Relaxed surfaces of Sr3Ir8Ge7Si (P4mm)

Miller indices refer to the conventional cell with roughly a = 4.2 Å, c = 21.2 Å. A slab's termination, or an adsorbate's site, needn't be the most stable one. Unless it was free, the lattice is the bulk crystal's, which may come from another functional.

A (001) slab (7 Ge, 8 Ir, 1 Si and 3 Sr atoms), relaxed in r2SCAN with the first 9 atoms held:
19
Lattice="4.1626 0 0 0 4.1626 0 0 0 34.1701" pbc="T T F"
Ge 0 0 13.123
Ir 2.081 0 14.416
Ir 0 2.081 14.416
Ge 2.081 2.081 15.716
Sr 0 0 17.145
Ge 2.081 2.081 18.578
Ir 2.081 0 19.874
Ir 0 2.081 19.874
Ge 0 0 21.189
Ge 2.081 2.081 7.826
Ir 2.081 0 9.111
Ir 0 2.081 9.111
Ge 0 0 10.349
Sr 2.081 2.081 11.718
Sr 2.081 2.081 22.509
Si 0 0 23.939
Ir 2.081 0 25.043
Ir 0 2.081 25.043
Ge 2.081 2.081 26.355

A (001) slab (7 Ge, 8 Ir, 1 Si and 3 Sr atoms), relaxed in RPBE with the first 9 atoms held:
19
Lattice="4.2192 0 0 0 4.2192 0 0 0 34.4999" pbc="T T F"
Ge 2.11 2.11 6.555
Ir 2.11 0 7.871
Ir 0 2.11 7.871
Ge 0 0 9.126
Sr 2.11 2.11 10.515
Ge 0 0 11.977
Ir 2.11 0 13.291
Ir 0 2.11 13.291
Ge 2.11 2.11 14.611
Sr 0 0 16.08
Ge 2.11 2.11 17.555
Ir 2.11 0 18.872
Ir 0 2.11 18.872
Ge 0 0 20.21
Sr 2.11 2.11 21.543
Si 0 0 22.998
Ir 2.11 0 24.107
Ir 0 2.11 24.107
Ge 2.11 2.11 25.456

A (001) slab with H added as an adsorbate (28 Ge, 1 H, 32 Ir, 4 Si and 12 Sr atoms), relaxed in RPBE with the first 40 atoms held:
77
Lattice="8.4384 0 0 0 8.4384 0 0 0 34.4999" pbc="T T F"
Ge 2.11 2.11 6.531
Ge 6.329 2.11 6.531
Ge 2.11 6.329 6.531
Ge 6.329 6.329 6.531
Ir 2.11 0 7.88
Ir 6.329 0 7.88
Ir 0 2.11 7.88
Ir 4.219 2.11 7.88
Ir 2.11 4.219 7.88
Ir 6.329 4.219 7.88
Ir 0 6.329 7.88
Ir 4.219 6.329 7.88
Si 0 0 8.991
Si 4.219 0 8.991
Si 0 4.219 8.991
Si 4.219 4.219 8.991
Sr 2.11 2.11 10.434
Sr 6.329 2.11 10.434
Sr 2.11 6.329 10.434
Sr 6.329 6.329 10.434
Ge 0 0 11.811
Ge 4.219 0 11.811
Ge 0 4.219 11.811
Ge 4.219 4.219 11.811
Ir 2.11 0 13.148
Ir 6.329 0 13.148
Ir 0 2.11 13.148
Ir 4.219 2.11 13.148
Ir 2.11 4.219 13.148
Ir 6.329 4.219 13.148
Ir 0 6.329 13.148
Ir 4.219 6.329 13.148
Ge 2.11 2.11 14.465
Ge 6.329 2.11 14.465
Ge 2.11 6.329 14.465
Ge 6.329 6.329 14.465
Sr 0 0 15.929
Sr 4.219 0 15.929
Sr 0 4.219 15.929
Sr 4.219 4.219 15.929
Ge 2.11 2.11 17.398
Ge 6.329 2.11 17.407
Ge 2.11 6.329 17.407
Ge 6.329 6.329 17.408
Ir 2.11 0.002 18.728
Ir 6.329 -0.001 18.728
Ir 0.002 2.11 18.728
Ir 4.218 2.11 18.728
Ir 2.11 4.218 18.728
Ir 6.329 4.22 18.728
Ir -0.001 6.329 18.728
Ir 4.22 6.329 18.728
Ge 0.002 0.002 20.037
Ge 4.218 0.002 20.037
Ge 0.002 4.218 20.037
Ge 4.218 4.218 20.037
Sr 2.11 2.11 21.503
Sr 6.329 2.11 21.466
Sr 2.11 6.329 21.466
Sr 6.329 6.329 21.508
Ge 0.013 0.013 22.924
Ge 4.206 0.013 22.924
Ge 0.013 4.206 22.924
Ge 4.206 4.206 22.924
Ir 6.329 0.018 24.161
Ir 4.245 2.11 24.209
Ir 8.412 2.11 24.209
Ir 2.11 4.245 24.209
Ir 6.329 4.201 24.161
Ir 0.018 6.329 24.161
Ir 4.201 6.329 24.161
Ir 2.11 8.412 24.209
Ge 2.11 2.11 25.473
Ge 6.329 6.329 25.469
Ge 6.329 2.11 25.553
Ge 2.11 6.329 25.553
H 2.11 2.11 27.028

A (001) slab with H added as an adsorbate (28 Ge, 1 H, 32 Ir, 4 Si and 12 Sr atoms), relaxed in RPBE with the first 36 atoms held:
77
Lattice="8.4384 0 0 0 8.4384 0 0 0 34.4999" pbc="T T F"
Ge 2.11 2.11 6.555
Ge 6.329 2.11 6.555
Ge 2.11 6.329 6.555
Ge 6.329 6.329 6.555
Ir 2.11 0 7.871
Ir 6.329 0 7.871
Ir 0 2.11 7.871
Ir 4.219 2.11 7.871
Ir 2.11 4.219 7.871
Ir 6.329 4.219 7.871
Ir 0 6.329 7.871
Ir 4.219 6.329 7.871
Ge 0 0 9.126
Ge 4.219 0 9.126
Ge 0 4.219 9.126
Ge 4.219 4.219 9.126
Sr 2.11 2.11 10.515
Sr 6.329 2.11 10.515
Sr 2.11 6.329 10.515
Sr 6.329 6.329 10.515
Ge 0 0 11.977
Ge 4.219 0 11.977
Ge 0 4.219 11.977
Ge 4.219 4.219 11.977
Ir 2.11 0 13.291
Ir 6.329 0 13.291
Ir 0 2.11 13.291
Ir 4.219 2.11 13.291
Ir 2.11 4.219 13.291
Ir 6.329 4.219 13.291
Ir 0 6.329 13.291
Ir 4.219 6.329 13.291
Ge 2.11 2.11 14.611
Ge 6.329 2.11 14.611
Ge 2.11 6.329 14.611
Ge 6.329 6.329 14.611
Sr 4.222 4.222 16.083
Sr 8.436 4.222 16.083
Sr 4.222 8.436 16.083
Sr 8.436 8.436 16.083
Ge 2.11 2.11 17.548
Ge 6.329 2.11 17.558
Ge 2.11 6.329 17.558
Ge 6.329 6.329 17.561
Ir 2.11 0.002 18.874
Ir 6.329 0 18.876
Ir 0.002 2.11 18.874
Ir 4.217 2.11 18.874
Ir 2.11 4.217 18.874
Ir 6.329 4.219 18.876
Ir 0 6.329 18.876
Ir 4.219 6.329 18.876
Ge 0.002 0.002 20.209
Ge 4.217 0.002 20.209
Ge 0.002 4.217 20.209
Ge 4.217 4.217 20.209
Sr 6.329 2.11 21.545
Sr 2.11 6.329 21.545
Sr 2.11 2.11 21.576
Sr 6.329 6.329 21.572
Si 0.01 0.01 23.043
Si 4.209 0.01 23.043
Si 0.01 4.209 23.043
Si 4.209 4.209 23.043
Ir 6.329 0.008 24.132
Ir 6.329 4.211 24.132
Ir 0.008 6.329 24.132
Ir 4.211 6.329 24.132
Ir 4.234 2.11 24.175
Ir 8.424 2.11 24.175
Ir 2.11 4.234 24.175
Ir 2.11 8.424 24.175
Ge 2.11 2.11 25.486
Ge 6.329 2.11 25.533
Ge 2.11 6.329 25.533
Ge 6.329 6.329 25.487
H 2.11 2.11 27.043

A (001) slab with H added as an adsorbate (28 Ge, 1 H, 32 Ir, 4 Si and 12 Sr atoms), relaxed in RPBE with the first 40 atoms held:
77
Lattice="8.4384 0 0 0 8.4384 0 0 0 34.4999" pbc="T T F"
Ge 2.11 2.11 6.531
Ge 6.329 2.11 6.531
Ge 2.11 6.329 6.531
Ge 6.329 6.329 6.531
Ir 2.11 0 7.88
Ir 6.329 0 7.88
Ir 0 2.11 7.88
Ir 4.219 2.11 7.88
Ir 2.11 4.219 7.88
Ir 6.329 4.219 7.88
Ir 0 6.329 7.88
Ir 4.219 6.329 7.88
Si 0 0 8.991
Si 4.219 0 8.991
Si 0 4.219 8.991
Si 4.219 4.219 8.991
Sr 2.11 2.11 10.434
Sr 6.329 2.11 10.434
Sr 2.11 6.329 10.434
Sr 6.329 6.329 10.434
Ge 0 0 11.811
Ge 4.219 0 11.811
Ge 0 4.219 11.811
Ge 4.219 4.219 11.811
Ir 2.11 0 13.148
Ir 6.329 0 13.148
Ir 0 2.11 13.148
Ir 4.219 2.11 13.148
Ir 2.11 4.219 13.148
Ir 6.329 4.219 13.148
Ir 0 6.329 13.148
Ir 4.219 6.329 13.148
Ge 2.11 2.11 14.465
Ge 6.329 2.11 14.465
Ge 2.11 6.329 14.465
Ge 6.329 6.329 14.465
Sr 0 0 15.929
Sr 4.219 0 15.929
Sr 0 4.219 15.929
Sr 4.219 4.219 15.929
Ge 2.111 2.113 17.407
Ge 6.325 2.113 17.402
Ge 2.111 6.327 17.41
Ge 6.325 6.327 17.407
Ir 2.111 0.002 18.725
Ir 6.328 0.002 18.721
Ir 4.219 2.113 18.73
Ir 8.436 2.111 18.721
Ir 2.109 4.22 18.736
Ir 6.326 4.219 18.73
Ir 4.219 6.329 18.736
Ir 8.437 6.328 18.725
Ge 4.221 0.004 20.035
Ge 8.437 0.002 20.024
Ge 4.22 4.219 20.044
Ge 8.434 4.217 20.035
Sr 2.099 2.109 21.487
Sr 6.332 2.106 21.492
Sr 2.109 6.329 21.492
Sr 6.329 6.339 21.487
Ge 0 0 22.902
Ge 4.241 0.014 22.899
Ge 4.218 4.221 22.899
Ge 8.425 4.198 22.899
Ir 2.126 0.002 24.151
Ir 4.204 2.108 24.159
Ir 2.096 4.207 24.159
Ir 6.33 4.234 24.159
Ir 4.231 6.342 24.159
Ir 8.437 6.313 24.151
Ir 6.343 0.005 24.257
Ir 8.433 2.095 24.257
H 7.691 0.748 25.19
Ge 2.133 2.107 25.53
Ge 2.111 6.327 25.473
Ge 6.332 6.305 25.53
Ge 6.196 2.243 25.624

A (001) slab with CO added as an adsorbate (1 C, 28 Ge, 32 Ir, 1 O, 4 Si and 12 Sr atoms), relaxed in RPBE with the first 40 atoms held:
78
Lattice="8.4384 0 0 0 8.4384 0 0 0 34.4999" pbc="T T F"
Ge 2.11 2.11 6.531
Ge 6.329 2.11 6.531
Ge 2.11 6.329 6.531
Ge 6.329 6.329 6.531
Ir 2.11 0 7.88
Ir 6.329 0 7.88
Ir 0 2.11 7.88
Ir 4.219 2.11 7.88
Ir 2.11 4.219 7.88
Ir 6.329 4.219 7.88
Ir 0 6.329 7.88
Ir 4.219 6.329 7.88
Si 0 0 8.991
Si 4.219 0 8.991
Si 0 4.219 8.991
Si 4.219 4.219 8.991
Sr 2.11 2.11 10.434
Sr 6.329 2.11 10.434
Sr 2.11 6.329 10.434
Sr 6.329 6.329 10.434
Ge 0 0 11.811
Ge 4.219 0 11.811
Ge 0 4.219 11.811
Ge 4.219 4.219 11.811
Ir 2.11 0 13.148
Ir 6.329 0 13.148
Ir 0 2.11 13.148
Ir 4.219 2.11 13.148
Ir 2.11 4.219 13.148
Ir 6.329 4.219 13.148
Ir 0 6.329 13.148
Ir 4.219 6.329 13.148
Ge 2.11 2.11 14.465
Ge 6.329 2.11 14.465
Ge 2.11 6.329 14.465
Ge 6.329 6.329 14.465
Sr 0 0 15.929
Sr 4.219 0 15.929
Sr 0 4.219 15.929
Sr 4.219 4.219 15.929
Ge 2.11 2.11 17.414
Ge 6.329 2.11 17.413
Ge 2.11 6.329 17.413
Ge 6.329 6.329 17.413
Ir 2.11 0 18.734
Ir 6.329 0 18.734
Ir 0 2.11 18.734
Ir 4.219 2.11 18.734
Ir 2.11 4.219 18.734
Ir 6.329 4.219 18.734
Ir 0 6.329 18.734
Ir 4.219 6.329 18.734
Ge 0 0 20.045
Ge 4.22 0 20.045
Ge 0 4.22 20.045
Ge 4.22 4.22 20.045
Sr 2.11 2.11 21.482
Sr 6.329 2.11 21.483
Sr 2.11 6.329 21.483
Sr 6.329 6.329 21.483
Ge 0 0 22.882
Ge 4.22 0 22.882
Ge 0 4.22 22.882
Ge 4.22 4.22 22.883
Ir 2.11 0 24.135
Ir 6.329 0 24.136
Ir 0 2.11 24.135
Ir 4.22 2.11 24.136
Ir 2.11 4.22 24.136
Ir 6.329 4.22 24.136
Ir 0 6.329 24.136
Ir 4.22 6.329 24.136
Ge 2.11 2.11 25.464
Ge 6.329 2.11 25.464
Ge 2.11 6.329 25.464
Ge 6.329 6.329 25.466
C 0.217 0.217 29.562
O 7.858 7.858 29.728

A (001) slab with CO added as an adsorbate (1 C, 28 Ge, 32 Ir, 1 O, 4 Si and 12 Sr atoms), relaxed in RPBE with the first 36 atoms held:
78
Lattice="8.4384 0 0 0 8.4384 0 0 0 34.4999" pbc="T T F"
Ge 2.11 2.11 6.555
Ge 6.329 2.11 6.555
Ge 2.11 6.329 6.555
Ge 6.329 6.329 6.555
Ir 2.11 0 7.871
Ir 6.329 0 7.871
Ir 0 2.11 7.871
Ir 4.219 2.11 7.871
Ir 2.11 4.219 7.871
Ir 6.329 4.219 7.871
Ir 0 6.329 7.871
Ir 4.219 6.329 7.871
Ge 0 0 9.126
Ge 4.219 0 9.126
Ge 0 4.219 9.126
Ge 4.219 4.219 9.126
Sr 2.11 2.11 10.515
Sr 6.329 2.11 10.515
Sr 2.11 6.329 10.515
Sr 6.329 6.329 10.515
Ge 0 0 11.977
Ge 4.219 0 11.977
Ge 0 4.219 11.977
Ge 4.219 4.219 11.977
Ir 2.11 0 13.291
Ir 6.329 0 13.291
Ir 0 2.11 13.291
Ir 4.219 2.11 13.291
Ir 2.11 4.219 13.291
Ir 6.329 4.219 13.291
Ir 0 6.329 13.291
Ir 4.219 6.329 13.291
Ge 2.11 2.11 14.611
Ge 6.329 2.11 14.611
Ge 2.11 6.329 14.611
Ge 6.329 6.329 14.611
Sr 0 0 16.088
Sr 4.219 0 16.088
Sr 0 4.219 16.088
Sr 4.219 4.219 16.088
Ge 2.11 2.11 17.576
Ge 6.329 2.11 17.575
Ge 2.11 6.329 17.575
Ge 6.329 6.329 17.575
Ir 2.11 0 18.893
Ir 6.329 0 18.893
Ir 0 2.11 18.893
Ir 4.219 2.11 18.893
Ir 2.11 4.219 18.893
Ir 6.329 4.219 18.893
Ir 0 6.329 18.893
Ir 4.219 6.329 18.893
Ge 0 0 20.23
Ge 4.219 0 20.23
Ge 0 4.219 20.23
Ge 4.219 4.219 20.23
Sr 2.11 2.11 21.571
Sr 6.329 2.11 21.571
Sr 2.11 6.329 21.571
Sr 6.329 6.329 21.571
Si 0 0 23.026
Si 4.219 0 23.026
Si 0 4.219 23.026
Si 4.219 4.219 23.027
Ir 2.11 0 24.134
Ir 6.329 0 24.135
Ir 0 2.11 24.134
Ir 4.219 2.11 24.135
Ir 2.11 4.219 24.135
Ir 6.329 4.219 24.135
Ir 0 6.329 24.135
Ir 4.219 6.329 24.135
Ge 2.109 2.109 25.498
Ge 6.329 2.11 25.498
Ge 2.11 6.329 25.498
Ge 6.329 6.329 25.498
C 8.399 8.399 29.572
O 7.691 7.691 30.119

A (001) slab with CO added as an adsorbate (1 C, 28 Ge, 32 Ir, 1 O, 4 Si and 12 Sr atoms), relaxed in RPBE with the first 40 atoms held:
78
Lattice="8.4384 0 0 0 8.4384 0 0 0 34.4999" pbc="T T F"
Ge 2.11 2.11 6.531
Ge 6.329 2.11 6.531
Ge 2.11 6.329 6.531
Ge 6.329 6.329 6.531
Ir 2.11 0 7.88
Ir 6.329 0 7.88
Ir 0 2.11 7.88
Ir 4.219 2.11 7.88
Ir 2.11 4.219 7.88
Ir 6.329 4.219 7.88
Ir 0 6.329 7.88
Ir 4.219 6.329 7.88
Si 0 0 8.991
Si 4.219 0 8.991
Si 0 4.219 8.991
Si 4.219 4.219 8.991
Sr 2.11 2.11 10.434
Sr 6.329 2.11 10.434
Sr 2.11 6.329 10.434
Sr 6.329 6.329 10.434
Ge 0 0 11.811
Ge 4.219 0 11.811
Ge 0 4.219 11.811
Ge 4.219 4.219 11.811
Ir 2.11 0 13.148
Ir 6.329 0 13.148
Ir 0 2.11 13.148
Ir 4.219 2.11 13.148
Ir 2.11 4.219 13.148
Ir 6.329 4.219 13.148
Ir 0 6.329 13.148
Ir 4.219 6.329 13.148
Ge 2.11 2.11 14.465
Ge 6.329 2.11 14.465
Ge 2.11 6.329 14.465
Ge 6.329 6.329 14.465
Sr 0 0 15.929
Sr 4.219 0 15.929
Sr 0 4.219 15.929
Sr 4.219 4.219 15.929
Ge 2.11 2.119 17.411
Ge 6.327 2.12 17.408
Ge 2.11 6.32 17.411
Ge 6.327 6.319 17.408
Ir 2.109 0 18.709
Ir 6.327 0 18.702
Ir 4.218 2.112 18.732
Ir 8.437 2.112 18.728
Ir 6.328 4.219 18.743
Ir 4.218 6.326 18.732
Ir 8.437 6.326 18.728
Ir 2.109 4.219 18.752
Ge 4.218 0 20.031
Ge 8.437 0 20.027
Ge 8.432 4.219 20.048
Ge 4.224 4.219 20.052
Sr 2.106 2.058 21.489
Sr 6.328 2.059 21.503
Sr 2.106 6.381 21.489
Sr 6.328 6.379 21.503
Ge 4.252 4.219 22.827
Ge 8.405 4.219 22.819
Ge 0.081 0 23.038
Ge 4.112 0 23.032
Ir 2.111 4.219 23.984
Ir 6.331 4.219 24.144
Ir 6.318 0 24.172
Ir 4.211 2.145 24.193
Ir 0.012 2.16 24.188
Ir 0.012 6.278 24.188
Ir 4.211 6.293 24.193
Ir 2.076 0 24.632
Ge 6.333 2.123 25.49
Ge 6.333 6.315 25.49
Ge 2.14 2.416 25.607
Ge 2.14 6.023 25.607
C 1.719 0 26.484
O 1.472 0 27.626

A (001) slab (28 Ge, 32 Ir, 4 Si and 12 Sr atoms), relaxed in RPBE with the first 40 atoms held:
76
Lattice="8.4384 0 0 0 8.4384 0 0 0 34.4999" pbc="T T F"
Ge 2.11 2.11 6.531
Ge 6.329 2.11 6.531
Ge 2.11 6.329 6.531
Ge 6.329 6.329 6.531
Ir 2.11 0 7.88
Ir 6.329 0 7.88
Ir 0 2.11 7.88
Ir 4.219 2.11 7.88
Ir 2.11 4.219 7.88
Ir 6.329 4.219 7.88
Ir 0 6.329 7.88
Ir 4.219 6.329 7.88
Si 0 0 8.991
Si 4.219 0 8.991
Si 0 4.219 8.991
Si 4.219 4.219 8.991
Sr 2.11 2.11 10.434
Sr 6.329 2.11 10.434
Sr 2.11 6.329 10.434
Sr 6.329 6.329 10.434
Ge 0 0 11.811
Ge 4.219 0 11.811
Ge 0 4.219 11.811
Ge 4.219 4.219 11.811
Ir 2.11 0 13.148
Ir 6.329 0 13.148
Ir 0 2.11 13.148
Ir 4.219 2.11 13.148
Ir 2.11 4.219 13.148
Ir 6.329 4.219 13.148
Ir 0 6.329 13.148
Ir 4.219 6.329 13.148
Ge 2.11 2.11 14.465
Ge 6.329 2.11 14.465
Ge 2.11 6.329 14.465
Ge 6.329 6.329 14.465
Sr 0 0 15.929
Sr 4.219 0 15.929
Sr 0 4.219 15.929
Sr 4.219 4.219 15.929
Ge 2.109 2.109 17.417
Ge 6.328 2.109 17.416
Ge 2.109 6.329 17.417
Ge 6.328 6.329 17.416
Ir 2.109 0 18.737
Ir 6.328 0 18.737
Ir -0.001 2.11 18.737
Ir 4.219 2.11 18.737
Ir 2.109 4.219 18.737
Ir 6.328 4.219 18.737
Ir -0.001 6.329 18.737
Ir 4.219 6.329 18.737
Ge -0.001 0 20.049
Ge 4.219 0 20.049
Ge -0.001 4.219 20.048
Ge 4.219 4.219 20.048
Sr 2.109 2.11 21.488
Sr 6.328 2.11 21.488
Sr 2.109 6.329 21.488
Sr 6.328 6.328 21.488
Ge 4.218 0 22.888
Ge 8.437 0 22.888
Ge 4.218 4.219 22.889
Ge 8.437 4.219 22.889
Ir 2.108 0 24.142
Ir 6.328 0 24.142
Ir 4.218 2.109 24.143
Ir 8.438 2.109 24.143
Ir 2.108 4.219 24.143
Ir 6.328 4.219 24.143
Ir 4.218 6.329 24.143
Ir 8.438 6.329 24.143
Ge 2.109 2.11 25.471
Ge 6.328 2.109 25.471
Ge 2.109 6.329 25.471
Ge 6.328 6.329 25.471
